Relaxed structures from a DFT study of SF6 adsorbed on dried amorphous SiO2, with strained, exposed Si and 1.4 free OH per nm²

They can include metastable forms and reference structures, such as a clean host or a free molecule. Learned potentials proposed many of the starting structures, and made any amorphous part.

A slab (F6H8O58SSi29), relaxed in r2SCAN+rVV10 with the first 34 atoms held:
102
Lattice="12.0481 0 0 -0.1842 12.0409 0 0 0 31" pbc="T T F"
H 6.495 8.504 5
H 1.397 2.37 5.221
H 5.891 4.253 5.189
H 11.44 11.547 5.236
O 0.269 11.591 5.618
O 0.771 2.226 5.933
O 8.161 3.645 6.092
H 10.633 4.226 6.212
Si 6.606 3.958 6.436
Si 6.571 8.685 6.449
Si 0.771 0.764 6.654
O 7.192 10.182 6.744
H 2.94 4.14 6.884
Si 9.444 3.98 7.027
O 5.941 2.668 7.147
O 7.549 7.546 7.092
O 5.076 8.57 7.086
O 2.237 0.405 7.21
O 6.488 5.182 7.481
O 9.145 0.083 7.704
O 11.695 0.874 7.784
O 9.067 5.368 7.81
O 3.884 10.753 7.875
O 9.703 2.679 7.951
Si 7.654 6.183 7.968
Si 7.948 10.878 8
Si 3.326 0.06 8.346
Si 10.2 1.178 8.301
Si 4.285 9.267 8.312
O 8.806 9.659 8.647
O 2.967 8.441 8.835
O 6.863 11.426 9.101
O 5.329 9.28 9.562
O 2.308 11.819 9.685
Si 2.981 4.296 8.355
O 3.076 5.888 8.522
Si 5.342 2.504 8.634
O 4.485 1.141 8.651
O 4.336 3.696 9.006
O 1.745 3.649 9.203
O 6.599 2.637 9.641
O 7.389 6.407 9.55
Si 2.864 7.041 9.606
O 10.46 1.075 9.87
O 1.409 6.792 10.278
Si 9.112 9.527 10.275
O 9.172 3.242 10.546
O 4.098 7.124 10.668
O 10.53 10.163 10.72
Si 7.069 11.622 10.682
Si 7.735 2.518 10.759
Si 1.374 3.323 10.762
O 9.014 7.997 10.784
O 8.114 0.938 10.874
Si 10.46 2.295 10.924
O 11.815 3.155 10.879
Si 7.737 7.011 11.01
Si 5.049 8.422 10.956
O 7.958 10.34 11.085
Si 2.027 0.294 11.16
O 2.102 1.933 11.212
O 6.456 7.876 11.527
O 0.31 11.916 11.492
O 5.789 11.92 11.642
O 1.787 4.624 11.68
Si 1.208 6.163 11.765
O 4.312 9.392 12.01
Si 11.335 10.761 12.005
O 8.065 5.896 12.139
O 7.208 2.983 12.186
O 10.222 1.594 12.34
O 2.818 11.639 12.258
O 11.742 6.107 12.351
O 0.223 9.56 12.562
O 1.94 7.307 12.686
Si 3.604 10.435 13.024
O 10.24 11.324 13.127
Si 9.322 0.522 13.218
Si 6.253 0.08 13.276
O 7.685 11.71 13.323
Si 1.197 8.577 13.417
Si 7.521 2.653 13.747
Si 8.247 5.692 13.759
F 1.062 1.888 13.925
Si 11.4 6.348 13.947
O 2.471 9.554 13.868
O 4.849 11.171 13.865
O 6.243 1.579 13.978
O 9.789 6.146 14.101
O 8.806 1.749 14.23
O 7.838 4.172 14.276
H 7.234 7.573 14.425
O 0.083 7.781 14.361
O 7.221 6.628 14.586
F 0.707 11.854 14.716
O 0.092 5.252 14.886
H 11.696 4.414 15.027
F 2.664 1.056 15.228
S 1.111 1.236 15.359
F 11.591 1.415 15.478
F 1.316 2.657 15.997
F 1.143 0.584 16.786

A slab (F6H8O58SSi29), relaxed in r2SCAN+rVV10 with the first 34 atoms held:
102
Lattice="12.0481 0 0 -0.1842 12.0409 0 0 0 31" pbc="T T F"
H 6.495 8.504 5
H 1.397 2.37 5.221
H 5.891 4.253 5.189
H 11.44 11.547 5.236
O 0.269 11.591 5.618
O 0.771 2.226 5.933
O 8.161 3.645 6.092
H 10.633 4.226 6.212
Si 6.606 3.958 6.436
Si 6.571 8.685 6.449
Si 0.771 0.764 6.654
O 7.192 10.182 6.744
H 2.94 4.14 6.884
Si 9.444 3.98 7.027
O 5.941 2.668 7.147
O 7.549 7.546 7.092
O 5.076 8.57 7.086
O 2.237 0.405 7.21
O 6.488 5.182 7.481
O 9.145 0.083 7.704
O 11.695 0.874 7.784
O 9.067 5.368 7.81
O 3.884 10.753 7.875
O 9.703 2.679 7.951
Si 7.654 6.183 7.968
Si 7.948 10.878 8
Si 3.326 0.06 8.346
Si 10.2 1.178 8.301
Si 4.285 9.267 8.312
O 8.806 9.659 8.647
O 2.967 8.441 8.835
O 6.863 11.426 9.101
O 5.329 9.28 9.562
O 2.308 11.819 9.685
Si 2.981 4.296 8.355
O 3.075 5.888 8.523
Si 5.341 2.504 8.634
O 4.485 1.141 8.651
O 4.336 3.697 9.006
O 1.746 3.647 9.206
O 6.598 2.638 9.642
O 7.39 6.406 9.551
Si 2.864 7.041 9.606
O 10.46 1.075 9.87
O 1.409 6.792 10.279
Si 9.113 9.528 10.276
O 9.172 3.243 10.545
O 4.098 7.124 10.668
O 10.53 10.164 10.722
Si 7.069 11.623 10.682
Si 7.735 2.519 10.759
Si 1.375 3.323 10.764
O 9.015 7.997 10.784
O 8.114 0.938 10.873
Si 10.46 2.296 10.924
O 11.815 3.154 10.88
Si 7.738 7.01 11.01
Si 5.05 8.422 10.956
O 7.958 10.341 11.085
Si 2.028 0.295 11.16
O 2.102 1.933 11.219
O 6.457 7.875 11.526
O 0.31 11.918 11.491
O 5.789 11.92 11.643
O 1.785 4.625 11.683
Si 1.207 6.164 11.766
O 4.315 9.391 12.012
Si 11.336 10.762 12.006
O 8.067 5.896 12.139
O 7.21 2.984 12.187
O 10.219 1.595 12.339
O 2.821 11.638 12.255
O 11.741 6.11 12.351
O 0.225 9.563 12.561
O 1.94 7.308 12.687
Si 3.605 10.436 13.024
O 10.243 11.326 13.13
Si 9.323 0.523 13.221
Si 6.254 0.08 13.277
O 7.686 11.711 13.324
Si 1.198 8.579 13.418
Si 7.523 2.654 13.748
Si 8.248 5.692 13.759
F 0.88 1.977 13.935
Si 11.4 6.352 13.948
O 2.472 9.554 13.868
O 4.849 11.172 13.866
O 6.245 1.58 13.979
O 9.79 6.147 14.102
O 8.808 1.75 14.233
O 7.839 4.173 14.277
H 7.244 7.575 14.435
O 0.082 7.786 14.361
O 7.222 6.629 14.586
F 0.791 11.907 14.643
O 0.098 5.26 14.886
H 11.718 4.411 15.012
F 2.641 1.269 15.098
S 1.09 1.279 15.333
F 11.572 1.288 15.556
F 1.19 2.69 16.019
F 1.284 0.581 16.725

A slab (F6H8O58SSi29), relaxed in r2SCAN+rVV10 with the first 34 atoms held:
102
Lattice="12.0481 0 0 -0.1842 12.0409 0 0 0 31" pbc="T T F"
H 6.495 8.504 5
H 1.397 2.37 5.221
H 5.891 4.253 5.189
H 11.44 11.547 5.236
O 0.269 11.591 5.618
O 0.771 2.226 5.933
O 8.161 3.645 6.092
H 10.633 4.226 6.212
Si 6.606 3.958 6.436
Si 6.571 8.685 6.449
Si 0.771 0.764 6.654
O 7.192 10.182 6.744
H 2.94 4.14 6.884
Si 9.444 3.98 7.027
O 5.941 2.668 7.147
O 7.549 7.546 7.092
O 5.076 8.57 7.086
O 2.237 0.405 7.21
O 6.488 5.182 7.481
O 9.145 0.083 7.704
O 11.695 0.874 7.784
O 9.067 5.368 7.81
O 3.884 10.753 7.875
O 9.703 2.679 7.951
Si 7.654 6.183 7.968
Si 7.948 10.878 8
Si 3.326 0.06 8.346
Si 10.2 1.178 8.301
Si 4.285 9.267 8.312
O 8.806 9.659 8.647
O 2.967 8.441 8.835
O 6.863 11.426 9.101
O 5.329 9.28 9.562
O 2.308 11.819 9.685
Si 2.979 4.295 8.354
O 3.07 5.887 8.521
Si 5.34 2.506 8.634
O 4.484 1.142 8.651
O 4.335 3.698 9.005
O 1.746 3.64 9.205
O 6.592 2.645 9.646
O 7.392 6.405 9.552
Si 2.863 7.04 9.604
O 10.465 1.079 9.87
O 1.407 6.794 10.276
Si 9.11 9.527 10.277
O 9.169 3.249 10.536
O 4.098 7.122 10.665
O 10.527 10.165 10.726
Si 7.07 11.625 10.681
Si 7.735 2.52 10.756
Si 1.373 3.323 10.764
O 9.014 7.997 10.787
O 8.116 0.94 10.857
Si 10.457 2.304 10.92
O 11.813 3.162 10.879
Si 7.738 7.009 11.012
Si 5.049 8.42 10.955
O 7.955 10.34 11.084
Si 2.03 0.294 11.161
O 2.094 1.933 11.228
O 6.455 7.874 11.525
O 0.314 11.912 11.494
O 5.787 11.928 11.637
O 1.79 4.627 11.677
Si 1.21 6.165 11.763
O 4.312 9.387 12.011
Si 11.335 10.762 12.009
O 8.065 5.898 12.145
O 7.221 2.974 12.192
O 10.208 1.611 12.339
O 11.746 6.104 12.35
O 2.824 11.637 12.255
O 0.212 9.559 12.575
O 1.942 7.311 12.682
Si 3.606 10.434 13.024
O 10.255 11.344 13.132
Si 9.326 0.53 13.224
Si 6.255 0.083 13.272
O 7.689 11.721 13.303
Si 1.196 8.576 13.42
Si 7.527 2.65 13.755
Si 8.252 5.688 13.764
Si 11.408 6.337 13.948
O 2.467 9.559 13.869
O 4.855 11.169 13.861
O 6.248 1.577 13.983
O 9.799 6.127 14.102
O 8.812 1.746 14.249
O 7.838 4.17 14.281
O 0.089 7.77 14.365
H 7.278 7.577 14.463
O 7.24 6.629 14.602
F 9.183 9.152 14.748
O 0.106 5.244 14.884
H 11.726 4.394 15.003
F 10.874 9.986 15.937
F 8.912 11.028 15.929
S 9.399 9.56 16.259
F 9.878 8.102 16.584
F 7.91 9.146 16.568
F 9.599 9.969 17.762

A slab (F6H8O58SSi29), relaxed in r2SCAN+rVV10 with the first 34 atoms held:
102
Lattice="12.0481 0 0 -0.1842 12.0409 0 0 0 31" pbc="T T F"
H 6.495 8.504 5
H 1.397 2.37 5.221
H 5.891 4.253 5.189
H 11.44 11.547 5.236
O 0.269 11.591 5.618
O 0.771 2.226 5.933
O 8.161 3.645 6.092
H 10.633 4.226 6.212
Si 6.606 3.958 6.436
Si 6.571 8.685 6.449
Si 0.771 0.764 6.654
O 7.192 10.182 6.744
H 2.94 4.14 6.884
Si 9.444 3.98 7.027
O 5.941 2.668 7.147
O 7.549 7.546 7.092
O 5.076 8.57 7.086
O 2.237 0.405 7.21
O 6.488 5.182 7.481
O 9.145 0.083 7.704
O 11.695 0.874 7.784
O 9.067 5.368 7.81
O 3.884 10.753 7.875
O 9.703 2.679 7.951
Si 7.654 6.183 7.968
Si 7.948 10.878 8
Si 3.326 0.06 8.346
Si 10.2 1.178 8.301
Si 4.285 9.267 8.312
O 8.806 9.659 8.647
O 2.967 8.441 8.835
O 6.863 11.426 9.101
O 5.329 9.28 9.562
O 2.308 11.819 9.685
Si 2.986 4.297 8.354
O 3.085 5.889 8.519
Si 5.343 2.502 8.633
O 4.485 1.14 8.651
O 4.34 3.695 9.008
O 1.747 3.651 9.199
O 6.604 2.625 9.636
O 7.387 6.407 9.55
Si 2.867 7.039 9.603
O 10.456 1.073 9.87
O 1.409 6.789 10.269
Si 9.113 9.526 10.274
O 9.172 3.239 10.549
O 4.099 7.123 10.667
O 10.532 10.162 10.713
Si 7.068 11.62 10.683
Si 7.734 2.515 10.76
Si 1.374 3.325 10.756
O 9.013 7.996 10.783
O 8.116 0.934 10.889
Si 10.463 2.295 10.924
O 11.815 3.157 10.871
Si 7.735 7.011 11.009
Si 5.048 8.423 10.956
O 7.959 10.339 11.084
Si 2.026 0.295 11.158
O 2.1 1.933 11.204
O 6.455 7.879 11.526
O 0.309 11.915 11.492
O 5.785 11.917 11.639
O 1.788 4.625 11.675
Si 1.207 6.163 11.758
O 4.306 9.39 12.008
Si 11.332 10.759 12.002
O 8.062 5.897 12.138
O 7.198 2.988 12.18
O 10.234 1.594 12.341
O 11.74 6.107 12.34
O 2.816 11.641 12.258
O 0.213 9.557 12.565
O 1.938 7.31 12.676
Si 3.599 10.435 13.023
O 10.229 11.319 13.116
Si 9.316 0.522 13.206
Si 6.248 0.078 13.274
O 7.68 11.707 13.324
Si 1.192 8.574 13.415
Si 7.513 2.656 13.741
Si 8.246 5.691 13.757
Si 11.402 6.335 13.939
O 2.462 9.556 13.867
O 4.846 11.169 13.863
O 6.237 1.579 13.971
F 1.463 2.098 13.974
O 9.791 6.136 14.096
O 8.8 1.752 14.216
O 7.829 4.173 14.273
H 7.268 7.581 14.447
O 0.084 7.768 14.359
O 7.229 6.633 14.588
F 0.771 0.104 14.681
O 0.096 5.23 14.864
H 11.712 4.38 14.981
F 2.749 0.89 15.334
S 1.274 1.425 15.384
F 11.828 1.957 15.421
F 1.757 2.742 16.083
F 1.062 0.749 16.786
